Relaxed surfaces of AsP3In4 (Pmn21)

Miller indices refer to the conventional cell with roughly a = 8.4 Å, b = 7.2 Å, c = 6.9 Å. A slab's termination, or an adsorbate's site, needn't be the most stable one. Unless it was free, the lattice is the bulk crystal's, which may come from another functional.

A (010) slab (4 As, 16 In and 12 P atoms), relaxed in r2SCAN+rVV10:
32
Lattice="6.8793 0 0 0 8.3742 0 0 0 26.4611" pbc="T T F"
As 3.562 0 6.842
P 3.522 4.187 6.969
In 1.173 0 7.701
In 1.207 4.187 7.768
In 4.189 2.115 8.293
In 4.189 6.259 8.293
P 6.807 2.094 8.413
P 6.807 6.281 8.413
In 0.826 2.057 10.846
P 3.387 2.093 10.755
In 0.826 6.318 10.846
P 3.387 6.281 10.755
In 4.246 0 11.922
P 6.805 0 12.036
In 4.162 4.187 11.989
As 6.8 4.187 12.063
As 3.36 0 14.398
P 3.366 4.187 14.425
In 0.723 0 14.473
In 0.806 4.187 14.539
In 4.266 2.13 15.615
In 4.266 6.244 15.615
P 6.826 2.094 15.706
P 6.826 6.28 15.706
P 3.368 2.093 18.048
P 3.368 6.281 18.048
In 0.75 2.072 18.168
In 0.75 6.302 18.168
In 4.647 0 18.693
In 4.613 4.187 18.761
P 0.083 0 19.492
As 0.123 4.187 19.619

A (010) slab (4 As, 16 In and 12 P atoms), relaxed in r2SCAN+rVV10:
32
Lattice="6.8793 0 0 0 8.3742 0 0 0 26.4723" pbc="T T F"
P 3.531 2.102 6.925
P 3.531 6.272 6.925
In 1.216 2.054 7.712
In 1.216 6.32 7.712
In 4.207 0 8.209
In 4.106 4.187 8.291
P 6.809 0 8.412
As 6.786 4.187 8.416
As 3.394 0 10.751
P 3.39 4.187 10.783
In 0.758 0 10.872
In 0.833 4.187 10.919
In 4.248 2.13 12.008
In 4.248 6.244 12.008
P 6.811 2.094 12.063
P 6.811 6.28 12.063
P 3.371 2.093 14.409
P 3.371 6.282 14.409
In 0.808 2.057 14.465
In 0.808 6.318 14.465
In 4.273 0 15.553
In 4.198 4.187 15.601
P 6.83 0 15.689
As 6.834 4.187 15.722
As 3.346 0 18.057
P 3.369 4.187 18.06
In 0.666 0 18.182
In 0.767 4.187 18.263
In 4.656 2.133 18.76
In 4.656 6.241 18.76
P 0.092 2.085 19.547
P 0.092 6.289 19.547

A (100) slab (4 As, 16 In and 12 P atoms), relaxed in r2SCAN+rVV10 with the first 16 atoms held:
32
Lattice="6.8793 0 0 0 7.2516 0 0 0 29.0346" pbc="T T F"
In 4.322 2.44 11.436
P 6.879 2.421 11.392
In 0.883 4.811 11.357
P 3.439 4.83 11.401
P 3.437 1.228 13.49
In 0.881 1.267 13.49
As 6.874 6.049 13.49
In 4.242 6.061 13.49
In 4.322 2.44 15.544
P 6.879 2.421 15.588
In 0.883 4.811 15.624
P 3.439 4.83 15.579
In 0.803 1.191 17.677
As 3.435 1.202 17.677
In 4.321 5.984 17.677
P 6.876 6.023 17.677
P 0.086 2.288 7.034
P 3.518 4.971 7.03
In 4.604 2.809 7.62
In 1.168 4.446 7.669
In 0.777 1.217 9.248
As 3.43 1.189 9.293
P 0.001 6.024 9.277
In 4.305 5.957 9.252
P 6.868 2.432 19.768
P 3.428 4.82 19.777
In 0.846 4.854 19.812
In 4.291 2.411 19.881
In 1.144 0.87 21.397
In 4.544 6.419 21.403
P 3.502 1.34 22.057
As 0.084 5.88 22.128

A (110) slab (4 As, 16 In and 12 P atoms), relaxed in r2SCAN+rVV10:
32
Lattice="6.8793 0 0 0 11.0776 0 0 0 24.3806" pbc="T T F"
As 0.034 2.508 6.872
P 3.442 10.939 7.482
In 4.52 2.1 7.727
In 1.084 0.462 8.032
P 0.037 6.4 8.263
In 0.731 4.04 8.928
P 3.341 3.954 9.02
In 4.593 6.137 9.024
In 4.246 10.259 9.8
P 6.82 10.247 9.888
In 0.79 7.834 10.206
P 3.364 7.905 10.33
P 6.797 3.15 11.231
In 4.22 3.188 11.343
In 0.724 0.759 11.734
As 3.372 0.739 11.762
In 4.164 7.154 12.647
As 6.812 7.173 12.618
In 0.781 4.724 13.037
P 3.358 4.763 13.15
P 6.803 0.007 14.051
In 4.23 0.079 14.174
P 3.381 8.743 14.493
In 0.807 8.731 14.58
In 1.154 1.775 15.356
P 6.78 3.958 15.361
In 4.171 3.873 15.453
P 3.476 1.512 16.118
In 4.524 7.45 16.349
In 1.08 5.812 16.653
P 0.003 8.051 16.899
As 3.474 5.404 17.509

A (120) slab (8 As, 32 In and 24 P atoms), relaxed in r2SCAN+rVV10:
64
Lattice="6.8793 0 0 0 18.2509 0 0 0 27.0587" pbc="T T F"
P 3.467 1.344 6.985
P 0.014 3.954 7.27
In 1.127 1.762 7.707
P 3.456 8.563 7.781
In 4.545 3.394 7.888
As 0.032 11.259 8.011
As 3.52 15.702 8.449
In 1.101 8.956 8.5
In 4.501 10.638 8.709
In 4.181 18.19 9.01
P 6.795 0.003 9.097
In 1.127 16.044 9.265
In 0.813 4.835 9.522
P 3.386 4.807 9.645
In 4.255 7.211 9.788
P 6.827 7.207 9.929
In 0.817 12.011 10.42
P 3.394 12.04 10.51
In 4.241 14.468 10.646
P 6.819 14.405 10.768
P 3.375 0.944 11.263
In 0.806 0.953 11.344
In 4.168 3.357 11.622
As 6.81 3.412 11.583
As 3.383 8.175 12.101
In 0.742 8.138 12.193
P 6.823 10.569 12.375
In 4.258 10.635 12.474
P 3.381 15.36 12.9
In 0.82 15.372 12.979
In 4.236 17.75 13.18
P 6.799 17.753 13.232
P 3.36 4.34 13.827
In 0.796 4.343 13.879
In 4.26 6.721 14.08
P 6.82 6.733 14.159
In 0.819 11.459 14.585
P 3.384 11.524 14.683
In 4.182 13.955 14.866
As 6.822 13.918 14.957
In 0.728 0.486 15.437
As 3.37 0.43 15.475
In 4.246 2.889 15.714
P 6.815 2.899 15.796
P 3.38 7.688 16.291
In 0.801 7.626 16.413
P 6.834 10.053 16.549
In 4.257 10.082 16.639
P 3.387 14.886 17.13
In 0.815 14.882 17.271
P 6.826 17.286 17.413
In 4.253 17.258 17.536
In 4.566 6.049 17.794
P 3.355 3.84 17.962
In 0.741 3.903 18.049
In 1.061 11.455 18.35
As 0.08 6.392 18.61
In 4.541 13.137 18.559
As 3.472 10.834 19.048
In 1.105 0.449 19.17
P 0.016 13.53 19.278
In 4.567 2.08 19.351
P 3.453 18.139 19.789
P 0.028 2.499 20.074

A (100) slab (8 As, 32 In and 24 P atoms), relaxed in r2SCAN+rVV10:
64
Lattice="6.8793 0 0 0 14.5031 0 0 0 31.1678" pbc="T T F"
P 0.055 9.554 7.07
P 3.483 12.236 7.07
In 4.597 10.105 7.685
In 1.158 11.682 7.742
As 3.529 1.406 8.975
P 0.062 5.886 9.035
In 0.671 8.35 9.244
As 3.352 8.448 9.292
P 6.814 13.277 9.308
In 4.203 13.378 9.251
In 1.143 0.944 9.757
In 4.62 6.234 9.773
In 0.833 4.879 11.226
In 4.262 2.358 11.303
P 6.839 2.452 11.396
P 3.398 4.792 11.427
P 6.819 9.644 11.373
In 0.811 12.037 11.41
P 3.383 12.121 11.373
In 4.25 9.721 11.461
P 3.392 1.242 13.445
As 6.83 6.026 13.446
In 0.833 1.295 13.513
In 4.193 6.046 13.523
In 0.814 8.504 13.478
P 3.376 8.471 13.502
In 4.175 13.318 13.481
As 6.814 13.32 13.52
In 4.265 2.436 15.515
P 6.82 2.429 15.603
In 0.821 4.822 15.604
P 3.379 4.825 15.598
In 4.261 9.682 15.564
P 6.819 9.678 15.569
P 3.38 12.074 15.565
In 0.825 12.067 15.653
As 3.374 1.183 17.648
In 0.754 8.457 17.644
In 0.736 1.185 17.687
In 4.254 5.999 17.69
P 6.815 6.032 17.665
As 3.39 8.477 17.722
In 4.273 13.209 17.655
P 6.831 13.261 17.723
In 0.811 4.783 19.706
P 6.837 9.712 19.741
P 6.823 2.382 19.794
In 4.251 2.466 19.758
P 3.379 4.859 19.794
P 3.4 12.051 19.772
In 4.273 9.624 19.942
In 0.823 12.145 19.865
In 1.181 8.269 21.395
In 4.582 13.559 21.411
In 0.763 1.125 21.917
P 3.374 1.226 21.859
As 6.792 6.055 21.876
In 4.111 6.153 21.923
P 3.502 8.617 22.132
As 0.09 13.097 22.193
In 4.597 2.821 23.426
In 1.157 4.398 23.483
P 0.044 2.267 24.097
P 3.495 4.949 24.098
